Relaxed point defects in Zn3SeS2 (Cc)

Each is one defect in a periodic cell, named by the atoms that it adds and removes. Nearby atoms may have rearranged, and its site needn't be the most stable one. Unless it was free, the lattice is the bulk crystal's, which may come from another functional.

Hg in place of one Zn atom (HgS16Se8Zn23, charge +2), relaxed in r2SCAN:
48
Lattice="-5.591 5.815 6.3269 -5.591 -5.815 6.3269 7.8334 5.815 6.3268" pbc="T T T"
Zn -1.086 -0.947 3.154
Zn -1.072 2.753 3.274
S -2.229 0.899 4.019
S 1.129 2.983 4.003
Zn -5.434 2.973 6.198
Zn -5.592 -5.027 6.327
Zn -2.183 1.049 6.322
Zn 1.216 2.976 6.352
Zn -2.127 4.765 6.415
Zn 4.624 4.775 6.44
Hg -5.144 -1.724 6.9
S -3.3 2.894 7.132
Se 0.094 1.001 7.151
S 3.454 2.887 7.15
S 0.084 4.845 7.174
S -2.941 -0.947 7.274
Zn 3.663 2.487 9.373
Zn -3.256 2.898 9.472
Zn -0.17 4.978 9.492
Zn -3.39 6.91 9.521
Zn -3.273 -0.965 9.618
Zn 0.047 1.116 9.564
Zn 3.436 7.035 9.582
Zn -6.56 1.012 9.988
S -1.193 6.921 10.187
S 2.301 8.92 10.22
Se -7.776 -0.986 10.26
S -4.346 0.989 10.308
S 2.26 1.024 10.33
S -7.743 2.94 10.309
S -1.077 2.997 10.312
Se -4.414 4.859 10.295
Se -0.99 -0.932 10.364
Se 1.98 5.385 10.739
Zn -1.187 6.8 12.476
Zn -1.16 2.966 12.634
Zn -4.449 0.934 12.679
Zn -7.61 2.923 12.695
Zn -4.366 4.806 12.718
Se 1.291 6.566 12.78
Se -8.887 0.983 13.422
S -5.438 2.88 13.449
S -2.145 4.908 13.422
Se -2.188 0.922 13.518
S 1.219 10.518 13.491
S 0.96 2.526 13.581
Zn -2.248 4.974 15.738
Zn -5.496 2.911 15.778

Hg in place of one Zn atom (HgS16Se8Zn23, charge -2), loosely relaxed in r2SCAN:
48
Lattice="-5.591 5.815 6.3269 -5.591 -5.815 6.3269 7.8334 5.815 6.3268" pbc="T T T"
Hg -0.394 1.841 2.746
Zn -1.121 -0.833 3.194
S -2.5 0.755 4.223
S 1.578 3.09 4.286
Zn -2.154 -2.824 6.342
Zn -5.491 -0.955 6.32
Zn -5.531 3.014 6.301
Zn -2.117 4.771 6.254
Zn -5.629 -4.759 6.387
Zn 4.569 4.808 6.414
Zn -2.354 0.957 6.461
Zn 1.291 3.058 6.507
S -3.345 2.945 7.137
S 6.768 4.86 7.128
Se 0.03 1.043 7.152
S 0.052 4.908 7.163
S -3.335 -1.008 7.252
S 3.502 2.92 7.261
Zn -3.341 2.856 9.456
Zn -0.049 4.859 9.494
Zn 3.349 6.905 9.544
Zn 0.077 8.687 9.525
Zn -3.293 -0.879 9.582
Zn -6.697 0.943 9.622
Zn 0.203 1.119 9.578
Zn 3.534 2.861 9.593
Zn -3.314 6.942 9.581
Se -7.646 -1.18 10.196
S -1.141 2.938 10.187
Se 2.261 4.851 10.204
Se -0.952 -0.879 10.309
S -4.444 1.003 10.323
S 2.395 0.964 10.311
S -7.697 2.938 10.337
S -1.039 6.796 10.314
S 2.273 8.816 10.287
Se -4.373 4.835 10.354
Zn -1.135 3.084 12.512
Zn -4.488 1.01 12.666
Zn -1.106 6.832 12.652
Zn -4.407 4.834 12.775
S 1.05 3.051 13.004
Se -8.825 0.953 13.424
Se -2.172 1.051 13.429
S -5.543 2.933 13.507
S -2.194 4.92 13.466
Se 1.195 6.839 13.475
Zn -2.099 4.871 15.838

Hg in place of one Zn atom (HgS16Se8Zn23, charge -1, atomic moments summing to 0.7 μB), loosely relaxed in r2SCAN:
48
Lattice="-5.591 5.815 6.3269 -5.591 -5.815 6.3269 7.8334 5.815 6.3268" pbc="T T T"
Hg -0.899 2.734 3.105
Zn -1.137 -0.939 3.169
S -2.372 0.738 4.114
S 1.55 2.981 4.193
Zn -2.147 -2.831 6.344
Zn -5.486 -1.032 6.342
Zn -5.499 2.99 6.31
Zn -2.285 0.922 6.382
Zn 1.291 3.009 6.441
Zn -2.177 4.816 6.419
Zn 4.588 4.783 6.417
Se 0.052 1.017 7.132
S -3.306 2.893 7.115
S 0.046 4.859 7.141
S 6.805 4.871 7.142
S -3.317 -0.998 7.218
S 3.503 2.882 7.21
Zn -3.334 2.859 9.445
Zn -3.285 -0.933 9.55
Zn 3.529 2.849 9.539
Zn -0.015 4.83 9.478
Zn 3.398 6.855 9.548
Zn 0.112 8.656 9.494
Zn -6.623 1.022 9.581
Zn 0.105 1.1 9.56
Zn -3.208 6.884 9.623
S 2.312 0.992 10.246
S -1.145 2.942 10.205
Se 2.281 4.824 10.233
Se -0.965 -0.942 10.312
S -4.409 0.978 10.307
S -7.704 2.934 10.333
Se -4.419 4.86 10.303
S -0.984 6.771 10.316
S 2.307 8.769 10.286
Se -7.858 -0.865 10.358
Zn -1.075 3.003 12.54
Zn 2.235 0.979 12.589
Zn -4.474 0.954 12.651
Zn -4.4 4.794 12.737
Zn -1.096 6.775 12.66
S 1.124 2.909 13.083
Se -2.162 1.011 13.434
S -2.181 4.853 13.442
Se -8.913 1.022 13.526
S -5.523 2.883 13.468
Se 1.218 6.801 13.461
Zn -2.246 4.883 15.788

Hg in place of one Zn atom (HgS32Se16Zn47), relaxed in r2SCAN:
96
Lattice="4.4698 0 -12.6538 -13.4244 0 0.0001 -6.7122 11.6299 0" pbc="T T T"
Zn -2.246 0.96 -12.647
Zn -5.501 2.982 -12.647
Zn -8.84 4.796 -12.61
Zn -2.152 4.765 -12.57
Zn -12.312 6.778 -12.646
Zn -5.601 6.778 -12.648
Zn -8.856 8.805 -12.64
Zn -2.143 8.793 -12.644
Zn -12.214 10.585 -12.567
Zn -5.5 10.583 -12.565
S -10.008 2.883 -12.022
Se -6.654 0.988 -11.84
Se 0.063 0.99 -11.839
S -3.301 2.875 -11.829
S 0.061 4.848 -11.833
S -6.648 4.851 -11.828
Se -10.005 6.802 -11.837
Se -3.295 6.799 -11.835
S -13.368 8.694 -11.829
S -6.656 8.693 -11.828
S -10.009 10.668 -11.822
S -3.291 10.662 -11.827
Hg -9.964 2.838 -9.483
Zn -3.246 2.83 -9.482
Zn -6.668 4.875 -9.487
Zn -0.037 4.87 -9.498
Zn -6.616 8.638 -9.482
Zn -13.331 8.66 -9.482
Zn -3.358 10.616 -9.485
Zn -10.077 10.67 -9.483
Zn -6.579 1.027 -9.41
Zn 0.047 1.015 -9.408
Zn -9.97 6.911 -9.41
Zn -3.254 6.859 -9.406
S -4.382 0.964 -8.659
S -1.048 2.935 -8.667
Se -4.375 4.832 -8.669
S -7.769 6.772 -8.666
S -1.061 6.802 -8.663
S -4.424 8.714 -8.662
S -11.142 8.781 -8.66
Se -7.79 10.614 -8.668
Se -14.484 10.655 -8.67
S 2.21 0.814 -8.609
S -7.592 2.943 -8.594
Se -11.202 4.973 -8.607
Zn -11.2 0.93 -6.29
Zn -4.46 0.96 -6.315
Zn -7.703 2.983 -6.267
Zn -1.011 2.987 -6.318
Zn -14.55 6.786 -6.32
Zn -7.836 6.771 -6.32
Zn -11.086 8.812 -6.316
Zn -4.377 8.783 -6.319
Zn -11.102 4.791 -6.189
Zn -4.371 4.767 -6.24
Zn -14.445 10.586 -6.239
Zn -7.736 10.571 -6.239
Se -8.886 0.988 -5.51
Se -2.157 0.984 -5.516
S -12.234 2.874 -5.505
S -5.507 2.875 -5.484
S -8.885 4.847 -5.491
S -2.164 4.854 -5.503
Se -12.249 6.833 -5.496
Se -5.531 6.791 -5.506
S -15.604 8.699 -5.498
S -8.89 8.686 -5.497
S -5.534 10.632 -5.485
S -12.239 10.675 -5.492
Zn -12.205 2.831 -3.157
Zn -5.495 2.833 -3.153
Zn -8.958 4.858 -3.152
Zn -2.237 4.86 -3.162
Zn -8.849 8.649 -3.151
Zn -15.561 8.652 -3.152
Zn -5.592 10.639 -3.156
Zn -8.855 1.046 -3.08
Zn -2.136 1.043 -3.084
Zn -12.209 6.885 -3.08
Zn -5.493 6.852 -3.076
Zn -12.309 10.676 -3.15
S 0.079 0.946 -2.371
S -3.298 2.935 -2.37
Se -13.348 4.846 -2.38
S -6.649 0.973 -2.336
S -10.008 2.935 -2.339
Se -6.652 4.823 -2.343
S -10.005 6.787 -2.335
S -3.286 6.783 -2.336
S -6.651 8.735 -2.333
S -13.365 8.762 -2.329
Se -16.717 10.643 -2.342
Se -10.001 10.646 -2.342
Zn -13.411 0.933 -0.041
Zn -3.278 2.986 -0.038
